Relaxed structures from a DFT study of the midpoint of the slip by 1/3[1-100] on (0001) in a random hcp Ru0.667Ir0.333 alloy

They can include metastable forms and reference structures, such as a clean host or a free molecule. Learned potentials proposed many of the starting structures, and made any amorphous part.

The alloy (Ir24Ru48), relaxed in r2SCAN with the slip held at 50% of its length:
72
Lattice="8.1532 -4.7073 0 0 9.4145 0 0.6794 0.3923 12.9868" pbc="T T T"
Ir 5.43 -1.568 1.079
Ir 8.166 -1.566 1.085
Ru 1.353 0.774 1.077
Ru 4.079 0.78 1.083
Ru 6.807 0.792 1.104
Ru 2.714 3.148 1.079
Ir 5.433 3.141 1.076
Ru 8.162 3.136 1.077
Ru 1.361 5.498 1.088
Ru 4.066 5.492 1.076
Ir 6.799 5.49 1.069
Ru 2.704 7.837 1.076
Ru 8.149 -3.134 3.234
Ir 4.072 -0.797 3.222
Ru 6.812 -0.78 3.236
Ir 2.709 1.572 3.211
Ru 5.455 1.568 3.233
Ru 8.155 1.57 3.216
Ru 1.355 3.929 3.228
Ir 4.071 3.935 3.238
Ir 6.806 3.921 3.245
Ru 2.707 6.277 3.215
Ru 5.433 6.272 3.231
Ru 1.351 8.615 3.212
Ir 5.451 -1.584 5.373
Ru 8.15 -1.567 5.364
Ir 1.338 0.779 5.362
Ir 4.092 0.795 5.371
Ru 6.801 0.794 5.376
Ru 5.446 3.147 5.395
Ru 8.144 3.129 5.377
Ru 2.721 3.153 5.372
Ir 1.354 5.498 5.361
Ru 4.082 5.492 5.384
Ru 6.79 5.489 5.387
Ru 2.707 7.828 5.365
Ru 8.138 -3.143 7.522
Ir 4.085 -0.793 7.532
Ru 6.798 -0.792 7.51
Ir 2.716 1.569 7.524
Ru 5.444 1.588 7.518
Ru 8.147 1.574 7.515
Ir 1.353 3.928 7.515
Ru 4.092 3.931 7.514
Ru 6.791 3.923 7.525
Ru 2.721 6.275 7.515
Ru 5.441 6.272 7.519
Ir 1.345 8.618 7.527
Ru 5.452 -1.582 9.633
Ru 8.134 -1.593 9.625
Ru 4.078 0.784 9.643
Ir 6.78 0.786 9.626
Ru 5.452 3.15 9.627
Ru 8.154 3.148 9.645
Ru 6.797 5.498 9.626
Ru 1.333 0.782 9.65
Ir 2.715 3.124 9.662
Ir 1.352 5.508 9.662
Ir 4.098 5.497 9.653
Ru 2.725 7.846 9.653
Ru 6.103 -2.762 11.925
Ir 4.725 -0.405 11.922
Ir 7.494 -0.381 11.927
Ru 0.678 1.939 11.931
Ir 3.39 1.967 11.945
Ir 6.138 1.978 11.934
Ru 7.485 4.315 11.937
Ru 2.019 -0.408 11.957
Ru 2.056 4.324 11.967
Ru 4.744 4.337 11.957
Ru 0.702 6.683 11.975
Ru 3.384 6.659 11.967

The alloy (Ir24Ru48), relaxed in r2SCAN with the slip held at 50% of its length:
72
Lattice="8.1532 -4.7072 0 0 9.4145 0 -0.6794 -0.3923 12.9871" pbc="T T T"
Ru 3.397 0.401 1.228
Ir 6.102 0.389 1.242
Ru 2.049 2.752 1.24
Ru 4.75 2.768 1.246
Ir 0.7 5.104 1.229
Ru 3.417 5.085 1.248
Ru 2.047 7.469 1.243
Ru 4.748 -1.981 1.262
Ir 7.465 -1.977 1.262
Ru 0.672 0.386 1.257
Ir 7.469 2.757 1.25
Ru 6.102 5.096 1.268
Ru 7.474 -3.542 3.368
Ir 3.393 -1.182 3.358
Ru 6.12 -1.175 3.379
Ir 2.027 1.184 3.357
Ir 4.761 1.194 3.373
Ru 7.48 1.181 3.392
Ru 0.689 3.534 3.373
Ru 3.398 3.534 3.363
Ru 6.113 3.532 3.369
Ir 2.036 5.877 3.375
Ru 4.754 5.873 3.363
Ru 0.674 8.231 3.379
Ir 4.747 -1.965 5.513
Ir 7.495 -1.958 5.509
Ru 0.678 0.377 5.514
Ir 3.393 0.401 5.535
Ru 6.128 0.411 5.519
Ru 7.484 2.738 5.509
Ru 2.04 2.763 5.512
Ru 4.751 2.755 5.515
Ru 0.683 5.104 5.525
Ru 3.381 5.09 5.511
Ir 6.116 5.085 5.502
Ru 2.024 7.445 5.532
Ru 7.491 1.18 7.648
Ru 7.488 -3.54 7.663
Ru 3.382 -1.184 7.684
Ir 6.116 -1.168 7.657
Ir 2.036 1.18 7.67
Ru 4.748 1.182 7.661
Ru 0.7 3.546 7.66
Ru 3.381 3.535 7.659
Ir 6.12 3.523 7.653
Ru 2.03 5.88 7.669
Ir 4.738 5.877 7.682
Ru 0.691 8.229 7.655
Ru 4.741 -1.961 9.815
Ir 7.487 -1.964 9.798
Ru 0.685 0.391 9.795
Ru 3.386 0.387 9.819
Ir 6.112 0.398 9.81
Ir 4.74 2.749 9.821
Ru 2.044 2.751 9.81
Ir 7.486 2.752 9.808
Ru 0.697 5.105 9.802
Ru 3.381 5.094 9.813
Ru 6.115 5.097 9.819
Ru 2.045 7.445 9.803
Ir 7.5 -3.533 11.941
Ru 3.381 -1.181 11.922
Ir 6.116 -1.16 11.947
Ru 2.048 1.182 11.913
Ru 4.73 1.175 11.936
Ru 7.493 1.176 11.928
Ru 0.711 3.539 11.913
Ru 3.374 3.525 11.932
Ru 6.098 3.531 11.948
Ru 2.035 5.878 11.916
Ir 4.731 5.873 11.945
Ir 0.699 8.236 11.938

The alloy (Ir24Ru48), relaxed in r2SCAN with the slip held at 50% of its length:
72
Lattice="8.1532 -4.7072 0 0 9.4145 0 0 -0.7845 12.9882" pbc="T T T"
Ru 6.781 -3.941 1.093
Ru 2.739 -1.553 1.072
Ru 5.412 -1.576 1.088
Ru 1.379 0.78 1.081
Ru 4.07 0.802 1.054
Ir 6.774 0.793 1.093
Ir 0.015 3.118 1.111
Ru 2.73 3.134 1.07
Ru 5.42 3.145 1.073
Ir 8.146 3.148 1.094
Ir 1.379 5.499 1.08
Ru 4.072 5.482 1.083
Ir 4.069 -1.582 3.367
Ru 6.804 -1.568 3.381
Ru 0.009 0.78 3.376
Ir 2.697 0.791 3.367
Ir 5.451 0.798 3.382
Ru 1.369 3.148 3.397
Ru 6.794 3.145 3.386
Ru 4.076 3.153 3.399
Ru 0.003 5.491 3.412
Ir 2.71 5.475 3.403
Ru 5.434 5.482 3.377
Ru 1.349 7.833 3.408
Ir 5.432 -2.355 5.507
Ru 1.36 -0.011 5.506
Ir 4.073 0.007 5.524
Ru 6.802 0.014 5.506
Ir 0.016 2.357 5.5
Ru 2.722 2.364 5.509
Ru 5.43 2.361 5.504
Ru 1.36 4.71 5.522
Ru 4.067 4.702 5.516
Ir 6.793 4.696 5.494
Ru 0.006 7.055 5.501
Ru 2.706 7.053 5.531
Ru 4.061 3.143 7.646
Ir 6.797 3.129 7.648
Ru 0.017 5.494 7.634
Ru 1.37 7.836 7.644
Ru 4.06 -1.574 7.677
Ir 6.796 -1.562 7.654
Ru 0.016 0.773 7.658
Ir 2.718 0.787 7.667
Ru 5.427 0.791 7.651
Ru 1.381 3.153 7.651
Ru 2.707 5.49 7.656
Ir 5.417 5.485 7.677
Ru 5.413 -2.353 9.803
Ru 1.369 -0.003 9.793
Ru 4.065 -0.004 9.82
Ir 6.792 0.006 9.794
Ir 0.019 2.351 9.789
Ru 2.722 2.362 9.813
Ir 5.413 2.357 9.812
Ru 1.38 4.708 9.803
Ru 4.06 4.703 9.812
Ru 6.792 4.706 9.808
Ir 0.017 7.06 9.795
Ru 2.726 7.057 9.802
Ru 4.07 -1.565 11.947
Ir 0.006 0.775 11.947
Ru 2.724 0.794 11.949
Ru 1.38 3.14 11.941
Ru 0.006 5.488 11.944
Ru 2.721 5.495 11.941
Ir 1.371 7.842 11.944
Ir 6.791 -1.565 11.953
Ru 5.424 0.791 11.951
Ru 4.068 3.14 11.96
Ru 6.782 3.132 11.955
Ir 5.422 5.485 11.959

The alloy (Ir24Ru48), relaxed in r2SCAN with the slip held at 50% of its length:
72
Lattice="8.1532 -4.7072 0 0 9.4145 0 0.6794 -0.3923 12.9872" pbc="T T T"
Ru 2.724 -1.566 1.101
Ru 5.421 -1.574 1.108
Ir 8.162 -1.573 1.119
Ru 1.366 0.78 1.107
Ru 4.069 0.787 1.073
Ir 6.782 0.791 1.105
Ru 2.732 3.145 1.09
Ru 5.422 3.144 1.097
Ir 8.153 3.145 1.104
Ir 1.376 5.49 1.096
Ru 4.078 5.485 1.101
Ru 6.785 5.487 1.111
Ru 8.149 -3.156 3.209
Ru 1.351 -0.775 3.229
Ir 4.067 -0.789 3.222
Ru 6.798 -0.804 3.234
Ir 2.707 1.58 3.215
Ir 5.434 1.584 3.232
Ru 8.156 1.57 3.245
Ru 1.373 3.926 3.228
Ru 4.086 3.925 3.215
Ru 6.784 3.936 3.207
Ir 2.721 6.27 3.244
Ru 5.444 6.266 3.206
Ir 6.1 -1.967 5.502
Ru 2.038 0.377 5.534
Ir 4.756 0.394 5.534
Ru 7.486 0.418 5.524
Ru 6.113 2.741 5.527
Ir 0.696 2.756 5.512
Ru 3.401 2.77 5.533
Ru 4.728 5.09 5.52
Ir 7.482 5.087 5.503
Ru 0.69 7.443 5.536
Ru 3.385 7.443 5.549
Ru 2.044 5.107 5.553
Ru 2.051 -1.182 7.64
Ir 7.473 -1.172 7.648
Ru 6.111 1.182 7.642
Ru 2.056 3.54 7.649
Ru 4.745 3.536 7.632
Ir 7.476 3.523 7.646
Ru 0.69 5.882 7.64
Ru 4.744 -1.184 7.664
Ru 0.691 1.17 7.655
Ir 3.396 1.183 7.661
Ru 3.391 5.883 7.653
Ir 6.097 5.88 7.662
Ru 3.405 -1.962 9.788
Ru 6.091 -1.963 9.798
Ru 2.051 0.391 9.787
Ru 4.743 0.388 9.8
Ir 7.469 0.396 9.795
Ir 0.699 2.742 9.793
Ir 6.093 2.749 9.805
Ru 3.403 2.755 9.8
Ru 2.057 5.101 9.79
Ru 4.74 5.096 9.792
Ru 7.471 5.098 9.799
Ir 0.697 7.452 9.794
Ir 2.053 -1.179 11.94
Ru 4.746 -1.173 11.943
Ir 7.464 -1.171 11.942
Ir 0.69 1.168 11.945
Ru 3.407 1.183 11.948
Ru 6.094 1.182 11.943
Ru 2.068 3.535 11.938
Ru 4.749 3.531 11.948
Ru 0.687 5.882 11.937
Ru 3.402 5.883 11.933
Ir 6.097 5.875 11.947
Ru 7.459 3.529 11.951

The alloy (Ir24Ru48), relaxed in r2SCAN with the slip held at 50% of its length:
72
Lattice="8.1532 -4.7072 0 0 9.4145 0 -0.6794 0.3923 12.9871" pbc="T T T"
Ru 2.726 -1.566 1.088
Ru 5.424 -1.579 1.102
Ru 1.367 0.784 1.101
Ru 4.066 0.787 1.074
Ir 6.783 0.791 1.091
Ir 0.008 3.129 1.107
Ru 2.729 3.141 1.089
Ru 5.422 3.148 1.089
Ir 1.377 5.493 1.086
Ru 4.08 5.483 1.097
Ru 6.784 5.484 1.109
Ir -0.002 7.858 1.106
Ir 4.07 -0.795 3.229
Ru 6.8 -0.784 3.239
Ru 0.002 1.563 3.231
Ir 2.707 1.576 3.231
Ir 5.437 1.581 3.244
Ru 1.367 3.929 3.245
Ru 4.078 3.923 3.249
Ru 6.786 3.924 3.228
Ru 5.437 6.263 3.226
Ru 1.358 -0.784 3.256
Ru 0.004 6.279 3.259
Ir 2.718 6.272 3.255
Ru 0.002 7.844 5.343
Ir 5.442 -1.578 5.369
Ru 1.347 0.773 5.361
Ir 4.07 0.795 5.392
Ru 6.809 0.804 5.362
Ir 0.017 3.145 5.357
Ru 2.716 3.156 5.359
Ru 5.445 3.15 5.356
Ru 1.351 5.493 5.368
Ru 4.07 5.477 5.361
Ir 6.805 5.467 5.35
Ru 2.693 7.841 5.384
Ru 7.503 1.961 7.646
Ir 6.113 4.322 7.649
Ru 7.486 -2.76 7.664
Ru 0.707 -0.407 7.658
Ru 3.385 -0.39 7.69
Ir 6.111 -0.387 7.655
Ir 2.04 1.962 7.676
Ru 4.74 1.956 7.66
Ru 0.706 4.329 7.668
Ru 3.377 4.319 7.668
Ru 2.033 6.66 7.687
Ir 4.722 6.675 7.678
Ru 6.111 -3.524 9.79
Ru 2.044 -1.178 9.783
Ru 4.736 -1.175 9.799
Ir 7.489 -1.182 9.776
Ru 0.685 1.168 9.775
Ru 3.389 1.176 9.804
Ir 6.115 1.188 9.781
Ru 2.046 3.537 9.798
Ir 4.737 3.534 9.795
Ir 7.489 3.53 9.783
Ru 0.694 5.881 9.785
Ru 3.385 5.875 9.796
Ir 7.483 -2.754 11.935
Ir 0.695 -0.396 11.935
Ru 3.389 -0.388 11.93
Ir 6.107 -0.385 11.938
Ru 2.047 1.966 11.929
Ru 4.737 1.97 11.944
Ru 7.484 1.962 11.928
Ru 0.706 4.316 11.922
Ru 3.389 4.314 11.949
Ru 6.101 4.315 11.942
Ru 2.043 6.666 11.921
Ir 4.737 6.659 11.939

The alloy (Ir24Ru48), relaxed in r2SCAN with the slip held at 50% of its length:
72
Lattice="8.1532 -4.7072 0 0 9.4145 0 0 0.7845 12.9874" pbc="T T T"
Ru 5.424 -1.578 1.088
Ru 1.366 0.783 1.095
Ru 4.068 0.791 1.062
Ir 6.784 0.792 1.091
Ir 0.007 3.128 1.111
Ru 2.731 3.142 1.072
Ru 5.422 3.149 1.081
Ir 8.152 3.149 1.098
Ir 1.375 5.491 1.08
Ru 4.079 5.483 1.082
Ru 6.786 5.483 1.098
Ru 2.724 7.848 1.077
Ir 4.074 -0.794 3.211
Ru 6.798 -0.785 3.238
Ru 0.001 1.555 3.229
Ir 2.705 1.578 3.225
Ir 5.441 1.587 3.235
Ru 1.371 3.928 3.244
Ru 4.076 3.927 3.236
Ru 6.788 3.926 3.232
Ir 2.715 6.268 3.244
Ru 5.437 6.262 3.214
Ru 1.355 8.629 3.249
Ru 0.004 6.282 3.261
Ir 5.427 -1.572 5.374
Ru 1.354 0.775 5.38
Ir 4.077 0.79 5.393
Ru 6.803 0.8 5.384
Ir 0.018 3.138 5.377
Ru 5.427 3.147 5.38
Ru 2.721 3.15 5.385
Ru 1.361 5.493 5.392
Ru 4.064 5.484 5.375
Ir 6.797 5.482 5.364
Ru 0.007 7.84 5.376
Ru 2.711 7.84 5.39
Ru 4.057 -0.783 7.519
Ir 6.798 -0.779 7.516
Ru 0.025 1.561 7.52
Ir 2.709 1.566 7.517
Ru 5.442 1.58 7.499
Ru 1.384 3.942 7.504
Ru 4.06 3.927 7.485
Ir 6.799 3.911 7.499
Ru 0.011 6.284 7.483
Ru 2.705 6.273 7.492
Ir 5.413 6.275 7.519
Ru 1.366 8.606 7.48
Ru 6.785 -3.145 9.808
Ru 2.735 -0.787 9.804
Ru 5.407 -0.786 9.803
Ru 1.382 1.57 9.804
Ru 4.062 1.573 9.822
Ir 6.789 1.562 9.793
Ir 0.023 3.917 9.788
Ru 2.722 3.933 9.82
Ir 5.411 3.926 9.811
Ru 1.38 6.275 9.811
Ru 4.062 6.278 9.81
Ir 0.01 8.634 9.798
Ir 5.422 -2.362 11.931
Ir 1.371 -0.003 11.928
Ru 4.07 0.003 11.923
Ir 6.789 0.005 11.933
Ir 0.006 2.345 11.929
Ru 2.725 2.362 11.933
Ru 5.423 2.361 11.931
Ru 1.381 4.707 11.921
Ru 4.069 4.707 11.934
Ru 6.783 4.703 11.937
Ru 0.007 7.058 11.924
Ru 2.719 7.063 11.914

The alloy (Ir24Ru48), relaxed in r2SCAN with the slip held at 50% of its length:
72
Lattice="8.1532 -4.7072 0 0 9.4145 0 0.6794 0.3923 12.9879" pbc="T T T"
Ru 5.426 -1.576 1.085
Ir 8.157 -1.58 1.101
Ru 1.362 0.784 1.09
Ru 4.071 0.787 1.058
Ir 6.786 0.788 1.08
Ru 2.727 3.143 1.076
Ru 5.429 3.148 1.073
Ir 8.152 3.148 1.091
Ir 1.372 5.495 1.075
Ru 4.075 5.487 1.076
Ru 6.792 5.485 1.085
Ru 2.723 7.844 1.071
Ru 8.154 -3.151 3.226
Ir 4.073 -0.796 3.209
Ru 6.797 -0.787 3.23
Ir 2.704 1.579 3.218
Ir 5.441 1.585 3.228
Ru 1.37 3.931 3.237
Ru 4.078 3.927 3.218
Ru 6.79 3.926 3.219
Ir 2.717 6.268 3.242
Ru 5.436 6.262 3.204
Ru 1.355 8.631 3.236
Ru 8.157 1.574 3.252
Ir 5.427 -1.576 5.365
Ir 8.175 -1.565 5.365
Ru 1.357 0.772 5.377
Ir 4.072 0.792 5.385
Ru 6.808 0.801 5.374
Ru 5.43 3.146 5.369
Ru 8.163 3.133 5.371
Ru 2.721 3.156 5.38
Ru 1.361 5.497 5.388
Ru 4.062 5.48 5.375
Ir 6.796 5.475 5.351
Ru 2.702 7.84 5.391
Ru 8.16 -3.148 7.529
Ru 4.064 -0.789 7.534
Ir 6.798 -0.777 7.515
Ir 2.719 1.574 7.526
Ru 5.432 1.573 7.514
Ru 8.166 1.571 7.511
Ru 1.376 3.935 7.525
Ru 4.065 3.928 7.511
Ir 6.799 3.918 7.512
Ru 2.711 6.273 7.527
Ir 5.422 6.268 7.527
Ru 1.363 8.622 7.512
Ru 5.405 -1.57 9.642
Ir 8.166 -1.578 9.641
Ru 1.367 0.785 9.626
Ru 4.068 0.77 9.643
Ru 2.725 3.159 9.639
Ru 1.388 5.501 9.642
Ru 4.066 5.49 9.636
Ru 2.721 7.849 9.621
Ir 6.782 0.784 9.651
Ir 5.416 3.138 9.655
Ir 8.175 3.133 9.654
Ru 6.793 5.49 9.655
Ir 6.092 -2.761 11.943
Ir 2.054 -0.389 11.937
Ir 7.475 -0.383 11.938
Ir 0.699 1.958 11.93
Ru 2.069 4.313 11.944
Ru 7.456 4.314 11.946
Ru 0.681 6.67 11.936
Ru 3.393 6.667 11.937
Ru 4.744 -0.395 11.951
Ru 3.408 1.973 11.967
Ru 6.094 1.971 11.954
Ru 4.752 4.304 11.969
